Relaxed surfaces of TiWAs4 (C2/m)

Miller indices refer to the conventional cell with roughly a = 13.4 Å, b = 3.4 Å, c = 9.2 Å, beta = 97.0°. A slab's termination, or an adsorbate's site, needn't be the most stable one. Unless it was free, the lattice is the bulk crystal's, which may come from another functional.

A (001) slab (8 As, 2 Ti and 2 W atoms), relaxed in RPBE:
12
Lattice="3.3767 0 0 -1.6884 6.8148 0 0 0 22.11" pbc="T T F"
As 1.688 3.78 7.363
As 0 0.884 7.544
Ti 0 5.703 8.241
W 0 2.996 9.262
As 1.688 1.032 9.693
As 1.688 4.842 10.154
As 0 3.146 11.956
As 1.688 0.142 12.417
W 1.688 4.993 12.848
Ti 1.688 2.286 13.869
As 0 0.29 14.566
As 0 4.209 14.747

A (001) slab with H added as an adsorbate (16 As, 1 H, 4 Ti and 4 W atoms), relaxed in RPBE with the first 12 atoms held:
25
Lattice="6.7534 0 0 -1.6884 6.8148 0 0 0 22.11" pbc="T T F"
As 1.688 3.78 6.113
As 5.065 3.78 6.113
As 0 0.884 6.294
As 3.377 0.884 6.294
Ti 0 5.703 6.991
Ti 3.377 5.703 6.991
W 0 2.996 8.012
W 3.377 2.996 8.012
As 1.688 1.032 8.443
As 5.065 1.032 8.443
As 1.688 4.842 8.904
As 5.065 4.842 8.904
As 0 3.144 10.691
As 3.376 3.151 10.696
As 5.07 0.143 11.121
As 1.69 0.151 11.126
W 1.705 5 11.608
W 5.048 5.007 11.607
Ti 1.722 2.271 12.599
Ti 5.033 2.274 12.598
As -0.026 0.317 13.285
As 3.386 0.323 13.28
As 0 4.166 13.432
As 3.378 4.205 13.538
H -0.001 4.953 14.745

A (001) slab with H added as an adsorbate (16 As, 1 H, 4 Ti and 4 W atoms), relaxed in RPBE with the first 12 atoms held:
25
Lattice="6.7534 0 0 -1.6884 6.8148 0 0 0 22.11" pbc="T T F"
As 1.688 3.78 6.113
As 5.065 3.78 6.113
As 0 0.884 6.294
As 3.377 0.884 6.294
Ti 0 5.703 6.991
Ti 3.377 5.703 6.991
W 0 2.996 8.012
W 3.377 2.996 8.012
As 1.688 1.032 8.443
As 5.065 1.032 8.443
As 1.688 4.842 8.904
As 5.065 4.842 8.904
As 0.002 3.165 10.7
As 3.374 3.154 10.69
As 5.076 0.143 11.125
As 1.685 0.161 11.13
W 1.697 5.01 11.605
W 5.058 5.004 11.6
Ti 1.713 2.29 12.583
Ti 5.043 2.286 12.585
As -0.021 0.297 13.336
As 3.375 0.352 13.289
H 0.004 2.81 13.521
As 3.38 4.206 13.526
As 0 4.529 13.598

A (001) slab with CO added as an adsorbate (16 As, 1 C, 1 O, 4 Ti and 4 W atoms), relaxed in RPBE with the first 12 atoms held:
26
Lattice="6.7534 0 0 -1.6884 6.8148 0 0 0 22.11" pbc="T T F"
As 1.688 3.78 6.113
As 5.065 3.78 6.113
As 0 0.884 6.294
As 3.377 0.884 6.294
Ti 0 5.703 6.991
Ti 3.377 5.703 6.991
W 0 2.996 8.012
W 3.377 2.996 8.012
As 1.688 1.032 8.443
As 5.065 1.032 8.443
As 1.688 4.842 8.904
As 5.065 4.842 8.904
As 0.006 3.158 10.719
As 3.373 3.156 10.717
As 5.067 0.167 11.135
As 1.695 0.157 11.162
W 1.691 5.003 11.6
W 5.066 5.016 11.566
Ti 5.068 2.319 12.615
Ti 1.691 2.277 12.693
As -0.056 0.281 13.291
As 3.437 0.296 13.29
As -0.016 4.276 13.506
As 3.4 4.264 13.504
C 1.692 2.14 14.83
O 1.693 2.088 15.983
